Relaxed structures from a DFT study of interstitial H at the C core of the Lomer edge dislocation in SiC (F-43m)

They can include metastable forms and reference structures, such as a clean host or a free molecule. Learned potentials proposed many of the starting structures, and made any amorphous part.

The defect in the perfect supercell (C288HSi288), relaxed in r2SCAN:
577
Lattice="16.0065 -15.0911 0 16.0065 15.0911 0 0 0 12.3218" pbc="T T T"
Si 19.561 -10.062 -0.001
C 19.559 -8.175 -0.001
Si 16.004 -7.544 -0.001
Si 21.335 -7.55 0
C 16.004 -5.658 -0.001
C 21.334 -5.661 0
Si 17.781 -5.03 -0.001
Si 23.105 -5.039 0.006
C 17.782 -3.143 -0.001
C 23.09 -3.147 0.01
Si 14.226 -2.514 -0.001
Si 19.557 -2.514 0.001
C 14.227 -0.628 -0.001
C 19.561 -0.628 0.001
C 24.891 -0.62 0.003
Si 16.004 0.001 -0.001
Si 21.335 0.004 0.003
Si 26.673 0.009 0.007
C 16.005 1.887 -0.001
C 21.34 1.888 0
Si 17.783 2.516 -0.001
Si 23.116 2.52 0.001
Si 28.456 2.521 0
C 23.119 4.403 -0.001
Si 8.89 5.024 -0.001
Si 19.561 5.032 -0.001
Si 24.897 5.034 -0.001
Si 10.669 7.533 -0.001
Si 24.819 -2.482 0.056
Si 15.118 -12.572 1.539
C 15.115 -10.688 1.539
C 20.451 -10.69 1.539
Si 11.559 -10.057 1.539
Si 16.894 -10.059 1.539
C 11.558 -8.173 1.539
C 16.893 -8.174 1.539
C 22.228 -8.175 1.539
Si 8.002 -7.544 1.539
Si 13.337 -7.544 1.539
Si 18.67 -7.546 1.54
C 8.002 -5.659 1.539
C 13.337 -5.658 1.539
C 18.67 -5.659 1.54
C 24.004 -5.66 1.539
Si 9.78 -5.029 1.539
Si 15.115 -5.029 1.539
Si 20.445 -5.032 1.542
Si 25.777 -5.036 1.542
C 4.446 -3.144 1.538
C 9.781 -3.143 1.539
C 15.116 -3.143 1.539
C 20.442 -3.144 1.544
C 25.779 -3.14 1.536
Si 6.225 -2.515 1.538
Si 11.559 -2.515 1.539
Si 16.892 -2.514 1.54
Si 27.565 -2.501 1.543
C 0.89 -0.628 1.538
C 6.224 -0.629 1.539
C 11.559 -0.628 1.539
C 16.894 -0.628 1.54
C 22.226 -0.627 1.544
C 27.566 -0.623 1.538
Si 2.67 0.001 1.538
Si 8.003 -0.001 1.539
Si 13.338 0 1.539
Si 18.671 0.002 1.541
Si 29.348 0.007 1.54
C 2.667 1.887 1.538
C 8.002 1.886 1.539
C 13.338 1.887 1.539
C 18.673 1.887 1.54
C 24.007 1.891 1.542
C 29.344 1.889 1.538
Si 4.446 2.515 1.539
Si 9.781 2.513 1.539
Si 15.116 2.515 1.539
Si 20.45 2.517 1.541
Si 25.786 2.521 1.541
C 9.781 4.401 1.539
C 15.116 4.403 1.538
C 20.451 4.403 1.54
C 25.787 4.403 1.539
Si 6.223 5.028 1.539
Si 11.559 5.027 1.538
Si 16.895 5.031 1.539
Si 22.229 5.033 1.54
C 11.559 6.917 1.538
C 16.894 6.918 1.538
C 22.23 6.918 1.539
Si 7.998 7.54 1.54
Si 13.338 7.544 1.536
Si 18.674 7.546 1.538
C 13.335 9.436 1.533
C 18.673 9.433 1.538
Si 15.119 10.06 1.536
Si 20.453 10.061 1.538
C 15.117 11.948 1.537
Si 16.9 12.578 1.538
Si 22.21 -2.512 1.556
Si 23.999 0.011 1.551
C 16.006 -13.203 3.078
Si 17.785 -12.574 3.079
C 12.448 -10.688 3.079
C 17.784 -10.689 3.079
Si 14.227 -10.058 3.079
Si 19.562 -10.061 3.079
C 8.891 -8.173 3.079
C 14.226 -8.173 3.079
C 19.561 -8.174 3.079
Si 10.669 -7.543 3.079
Si 16.004 -7.544 3.079
Si 21.338 -7.547 3.08
C 10.669 -5.658 3.079
C 16.004 -5.658 3.08
C 21.338 -5.659 3.08
Si 7.113 -5.029 3.079
Si 12.448 -5.029 3.079
Si 17.78 -5.03 3.081
Si 23.113 -5.031 3.083
C 7.113 -3.144 3.079
C 12.448 -3.143 3.079
C 17.781 -3.144 3.082
C 23.117 -3.143 3.084
C 28.453 -3.142 3.071
Si 3.558 -2.514 3.078
Si 8.892 -2.515 3.079
Si 14.226 -2.515 3.08
Si 19.555 -2.514 3.085
Si 24.891 -2.511 3.091
C 3.557 -0.628 3.078
C 8.892 -0.629 3.079
C 14.227 -0.628 3.08
C 19.561 -0.628 3.082
C 24.897 -0.627 3.083
C 30.234 -0.627 3.077
Si 0.002 0.003 3.078
Si 5.336 0 3.079
Si 10.67 0 3.079
Si 16.004 0.001 3.08
Si 21.336 0.004 3.085
Si 26.675 0.007 3.082
C 5.335 1.887 3.079
C 10.67 1.886 3.079
C 16.005 1.887 3.079
C 21.34 1.888 3.082
C 26.676 1.889 3.079
Si 7.113 2.514 3.079
Si 12.448 2.514 3.079
Si 17.783 2.516 3.08
Si 23.116 2.52 3.083
Si 28.455 2.52 3.079
C 7.112 4.402 3.079
C 12.448 4.402 3.078
C 17.784 4.403 3.079
C 23.119 4.404 3.08
Si 8.89 5.028 3.079
Si 14.227 5.03 3.078
Si 19.562 5.032 3.08
Si 24.897 5.034 3.079
C 8.89 6.917 3.079
C 14.226 6.919 3.076
C 19.562 6.918 3.079
Si 10.668 7.543 3.078
Si 16.006 7.546 3.077
Si 21.341 7.547 3.079
C 10.667 9.434 3.075
C 16.004 9.433 3.076
C 21.341 9.432 3.079
Si 12.446 10.061 3.075
Si 17.785 10.061 3.077
C 17.785 11.948 3.077
Si 14.229 12.58 3.077
Si 15.118 -12.573 4.619
C 15.116 -10.688 4.619
C 20.451 -10.689 4.619
Si 11.559 -10.058 4.619
Si 16.895 -10.059 4.619
C 11.559 -8.173 4.619
C 16.894 -8.173 4.619
C 22.229 -8.174 4.619
Si 8.002 -7.544 4.619
Si 13.337 -7.544 4.619
Si 18.672 -7.545 4.62
C 8.002 -5.658 4.619
C 13.337 -5.658 4.62
C 18.672 -5.658 4.62
C 24.008 -5.659 4.62
Si 9.78 -5.029 4.619
Si 15.115 -5.029 4.62
Si 20.448 -5.03 4.621
Si 25.784 -5.032 4.618
C 4.446 -3.144 4.618
C 9.781 -3.144 4.619
C 15.116 -3.143 4.621
C 20.451 -3.143 4.623
C 25.788 -3.144 4.624
Si 6.225 -2.515 4.619
Si 11.559 -2.515 4.62
Si 16.893 -2.514 4.622
Si 22.227 -2.514 4.626
Si 27.567 -2.511 4.615
C 0.889 -0.628 4.618
C 6.224 -0.629 4.619
C 11.559 -0.629 4.619
C 16.894 -0.628 4.621
C 22.23 -0.628 4.624
C 27.566 -0.627 4.617
Si 2.669 0.001 4.618
Si 8.003 0 4.619
Si 13.337 0 4.62
Si 18.671 0.002 4.622
Si 24.006 0.004 4.624
Si 29.346 0.004 4.617
C 2.667 1.887 4.619
C 8.002 1.886 4.619
C 13.338 1.887 4.619
C 18.673 1.887 4.621
C 24.009 1.888 4.622
C 29.344 1.888 4.619
Si 4.446 2.515 4.619
Si 9.781 2.514 4.619
Si 15.116 2.516 4.619
Si 20.45 2.517 4.622
Si 25.786 2.52 4.62
C 9.78 4.402 4.619
C 15.116 4.403 4.618
C 20.451 4.402 4.62
C 25.787 4.404 4.619
Si 6.223 5.029 4.619
Si 11.559 5.029 4.618
Si 16.894 5.031 4.619
Si 22.229 5.032 4.621
C 11.558 6.918 4.617
C 16.894 6.918 4.618
C 22.23 6.917 4.62
Si 8 7.543 4.619
Si 13.337 7.545 4.617
Si 18.673 7.546 4.619
C 13.336 9.434 4.615
C 18.672 9.433 4.618
Si 15.117 10.061 4.616
Si 20.453 10.061 4.618
C 15.116 11.948 4.615
Si 16.898 12.578 4.617
C 16.006 -13.203 6.159
Si 17.786 -12.574 6.159
C 12.448 -10.687 6.159
C 17.784 -10.688 6.159
Si 14.227 -10.058 6.159
Si 19.562 -10.06 6.159
C 8.891 -8.173 6.159
C 14.226 -8.173 6.159
C 19.562 -8.174 6.16
Si 10.669 -7.543 6.159
Si 16.005 -7.544 6.16
Si 21.339 -7.546 6.159
C 10.669 -5.658 6.159
C 16.005 -5.658 6.16
C 21.34 -5.659 6.16
Si 7.113 -5.029 6.159
Si 12.448 -5.029 6.16
Si 17.782 -5.029 6.16
Si 23.116 -5.032 6.159
C 7.113 -3.144 6.159
C 12.448 -3.143 6.16
C 17.786 -3.143 6.162
C 23.123 -3.144 6.166
C 28.458 -3.143 6.152
Si 3.559 -2.514 6.158
Si 8.892 -2.515 6.159
Si 14.226 -2.514 6.16
Si 19.563 -2.514 6.164
Si 24.896 -2.512 6.161
C 3.557 -0.628 6.158
C 8.892 -0.629 6.159
C 14.227 -0.628 6.16
C 19.563 -0.628 6.163
C 24.9 -0.628 6.164
C 30.235 -0.627 6.157
Si 0.003 0.003 6.157
Si 5.336 0 6.159
Si 10.67 -0.001 6.159
Si 16.004 0.001 6.161
Si 21.339 0.002 6.163
Si 26.677 0.007 6.155
C 5.335 1.887 6.159
C 10.67 1.886 6.159
C 16.005 1.888 6.16
C 21.341 1.887 6.162
C 26.677 1.889 6.159
Si 7.113 2.514 6.159
Si 12.448 2.514 6.159
Si 17.782 2.517 6.16
Si 23.118 2.517 6.162
Si 28.456 2.52 6.158
C 7.113 4.402 6.159
C 12.448 4.402 6.158
C 17.783 4.403 6.159
C 23.119 4.402 6.161
Si 8.891 5.028 6.159
Si 14.227 5.03 6.158
Si 19.561 5.032 6.16
Si 24.897 5.034 6.159
C 8.891 6.916 6.159
C 14.226 6.918 6.157
C 19.562 6.918 6.159
Si 10.668 7.542 6.156
Si 16.006 7.545 6.158
Si 21.341 7.547 6.159
C 10.67 9.432 6.157
C 16.004 9.433 6.157
C 21.341 9.433 6.159
Si 12.449 10.06 6.154
Si 17.785 10.061 6.157
C 17.785 11.948 6.156
Si 14.232 12.579 6.153
Si 15.119 -12.572 7.698
C 15.116 -10.687 7.699
C 20.451 -10.689 7.699
Si 11.559 -10.057 7.699
Si 16.895 -10.059 7.699
C 11.559 -8.173 7.7
C 16.894 -8.173 7.7
C 22.229 -8.175 7.7
Si 8.002 -7.544 7.699
Si 13.337 -7.543 7.699
Si 18.672 -7.545 7.699
C 8.002 -5.659 7.699
C 13.337 -5.658 7.7
C 18.673 -5.658 7.7
C 24.008 -5.661 7.7
Si 9.78 -5.029 7.7
Si 15.115 -5.029 7.7
Si 20.449 -5.031 7.7
Si 25.785 -5.038 7.692
C 4.446 -3.144 7.698
C 9.78 -3.143 7.7
C 15.116 -3.143 7.7
C 20.459 -3.144 7.707
C 25.798 -3.146 7.711
Si 6.225 -2.515 7.699
Si 11.559 -2.515 7.7
Si 16.893 -2.514 7.701
Si 22.236 -2.513 7.705
Si 27.573 -2.506 7.68
C 0.89 -0.628 7.698
C 6.224 -0.629 7.699
C 11.559 -0.629 7.7
C 16.894 -0.628 7.701
C 22.234 -0.629 7.706
C 27.569 -0.625 7.696
Si 2.671 0.002 7.698
Si 8.003 -0.001 7.699
Si 13.337 0 7.7
Si 18.671 0.002 7.702
Si 24.008 0.003 7.7
Si 29.351 0.007 7.695
C 2.667 1.887 7.699
C 8.002 1.886 7.699
C 13.338 1.887 7.699
C 18.672 1.888 7.701
C 24.011 1.885 7.704
C 29.346 1.89 7.699
Si 4.446 2.515 7.699
Si 9.781 2.513 7.699
Si 15.115 2.515 7.7
Si 20.45 2.517 7.701
Si 25.787 2.522 7.698
C 9.78 4.4 7.699
C 15.116 4.402 7.699
C 20.451 4.403 7.7
C 25.787 4.404 7.699
Si 6.223 5.028 7.699
Si 11.559 5.025 7.698
Si 16.894 5.031 7.699
Si 22.229 5.032 7.7
C 11.559 6.914 7.696
C 16.894 6.918 7.698
C 22.23 6.918 7.7
Si 8 7.54 7.698
Si 13.339 7.543 7.697
Si 18.674 7.546 7.699
C 13.336 9.433 7.697
C 18.673 9.433 7.698
Si 15.12 10.059 7.696
Si 20.453 10.061 7.699
C 15.122 11.947 7.692
Si 16.903 12.578 7.696
C 16.007 -13.202 9.239
Si 17.787 -12.573 9.239
C 12.448 -10.686 9.239
C 17.784 -10.688 9.24
Si 14.228 -10.057 9.239
Si 19.562 -10.061 9.24
C 8.891 -8.173 9.24
C 14.226 -8.172 9.24
C 19.561 -8.173 9.24
Si 10.669 -7.543 9.24
Si 16.005 -7.544 9.24
Si 21.337 -7.548 9.239
C 10.669 -5.658 9.24
C 16.005 -5.658 9.24
C 21.339 -5.658 9.24
Si 7.113 -5.029 9.24
Si 12.448 -5.029 9.24
Si 17.782 -5.029 9.24
Si 23.112 -5.039 9.236
C 7.113 -3.144 9.239
C 12.448 -3.143 9.24
C 17.784 -3.143 9.241
C 28.469 -3.144 9.216
Si 3.559 -2.514 9.239
Si 8.892 -2.515 9.24
Si 14.226 -2.514 9.24
Si 19.559 -2.513 9.242
Si 24.904 -2.498 9.217
C 3.557 -0.628 9.239
C 8.892 -0.629 9.24
C 14.227 -0.628 9.24
C 19.562 -0.628 9.242
C 30.238 -0.625 9.237
Si 0.008 0.005 9.238
Si 5.336 0 9.239
Si 10.67 -0.001 9.24
Si 16.004 0.001 9.241
Si 21.337 0.004 9.242
Si 26.68 0.019 9.227
C 5.334 1.886 9.24
C 10.67 1.886 9.24
C 16.005 1.887 9.24
C 21.34 1.888 9.242
C 26.677 1.893 9.239
Si 7.113 2.513 9.24
Si 12.448 2.513 9.239
Si 17.782 2.517 9.241
Si 23.117 2.519 9.241
Si 28.457 2.523 9.237
C 7.112 4.4 9.24
C 12.448 4.401 9.239
C 17.783 4.403 9.24
C 23.119 4.403 9.241
Si 8.89 5.023 9.239
Si 14.227 5.029 9.239
Si 19.561 5.032 9.24
Si 24.897 5.034 9.24
C 8.889 6.913 9.239
C 14.227 6.917 9.237
C 19.562 6.918 9.239
Si 10.67 7.529 9.235
Si 16.007 7.545 9.238
Si 21.341 7.547 9.24
C 10.668 9.424 9.232
C 16.006 9.433 9.237
C 21.341 9.433 9.239
Si 12.452 10.051 9.237
Si 17.787 10.061 9.238
C 17.786 11.948 9.238
Si 14.255 12.583 9.229
C 23.144 -3.146 9.261
C 24.909 -0.632 9.252
Si 27.704 -2.433 10.728
Si 15.122 -12.569 10.78
C 15.117 -10.686 10.78
C 20.449 -10.691 10.78
Si 11.559 -10.057 10.78
Si 16.896 -10.058 10.78
C 11.559 -8.173 10.78
C 16.894 -8.173 10.78
C 22.223 -8.181 10.78
Si 8.002 -7.544 10.78
Si 13.337 -7.544 10.78
Si 18.671 -7.545 10.78
C 8.002 -5.658 10.78
C 13.337 -5.658 10.78
C 18.672 -5.658 10.781
C 23.984 -5.679 10.78
Si 25.752 -5.125 10.759
Si 9.78 -5.029 10.78
Si 15.115 -5.029 10.78
Si 20.447 -5.031 10.781
C 25.766 -3.181 10.832
C 4.446 -3.144 10.779
C 9.781 -3.143 10.78
C 15.116 -3.143 10.78
C 20.45 -3.144 10.781
Si 6.225 -2.515 10.78
Si 11.559 -2.515 10.78
Si 16.893 -2.514 10.781
Si 22.219 -2.51 10.785
C 0.89 -0.627 10.779
C 6.224 -0.629 10.78
C 11.559 -0.629 10.78
C 16.894 -0.628 10.781
C 22.229 -0.627 10.783
C 27.571 -0.601 10.774
Si 2.671 0.001 10.78
Si 8.003 -0.001 10.78
Si 13.337 0 10.78
Si 18.671 0.002 10.782
Si 24 0.009 10.784
Si 29.367 0.021 10.778
C 2.667 1.887 10.78
C 8.002 1.886 10.78
C 13.338 1.887 10.78
C 18.672 1.887 10.781
C 24.008 1.889 10.781
C 29.347 1.896 10.779
Si 4.446 2.514 10.78
Si 9.781 2.512 10.78
Si 15.116 2.515 10.78
Si 20.45 2.518 10.782
Si 25.786 2.521 10.78
C 9.78 4.4 10.78
C 15.116 4.402 10.78
C 20.451 4.403 10.781
C 25.787 4.403 10.78
Si 6.22 5.023 10.78
Si 11.559 5.025 10.78
Si 16.895 5.03 10.78
Si 22.229 5.032 10.781
C 11.559 6.915 10.778
C 16.894 6.918 10.779
C 22.23 6.918 10.78
Si 7.99 7.523 10.78
Si 13.34 7.539 10.777
Si 18.674 7.546 10.78
C 13.339 9.432 10.775
C 18.673 9.433 10.779
Si 15.123 10.059 10.777
Si 20.453 10.061 10.78
C 15.12 11.948 10.776
Si 16.903 12.578 10.778
H 26.521 -3.408 11.615
C 16.006 -13.202 12.32
Si 17.786 -12.574 12.32
C 12.447 -10.688 12.32
C 17.783 -10.689 12.32
Si 14.227 -10.058 12.321
C 8.891 -8.173 12.32
C 14.226 -8.173 12.32
Si 10.669 -7.544 12.32
C 10.669 -5.658 12.32
Si 7.113 -5.029 12.32
Si 12.448 -5.029 12.321
C 7.113 -3.144 12.32
C 12.448 -3.143 12.321
C 28.456 -3.134 12.305
Si 3.559 -2.514 12.32
Si 8.892 -2.515 12.32
C 3.557 -0.628 12.32
C 8.892 -0.629 12.32
C 30.236 -0.624 12.319
Si 0.006 0.005 12.32
Si 5.336 0 12.32
Si 10.67 -0.001 12.32
C 5.334 1.886 12.32
C 10.67 1.886 12.32
C 26.675 1.888 12.32
Si 7.113 2.513 12.32
Si 12.448 2.514 12.321
C 7.112 4.4 12.32
C 12.448 4.401 12.32
C 17.783 4.403 12.32
Si 14.227 5.029 12.32
C 8.889 6.914 12.321
C 14.226 6.918 12.319
C 19.562 6.918 12.32
Si 16.007 7.545 12.319
Si 21.341 7.547 12.32
C 10.663 9.431 12.312
C 16.005 9.433 12.318
C 21.341 9.433 12.32
Si 12.456 10.052 12.312
Si 17.786 10.061 12.319
C 17.785 11.948 12.319
Si 14.247 12.583 12.32
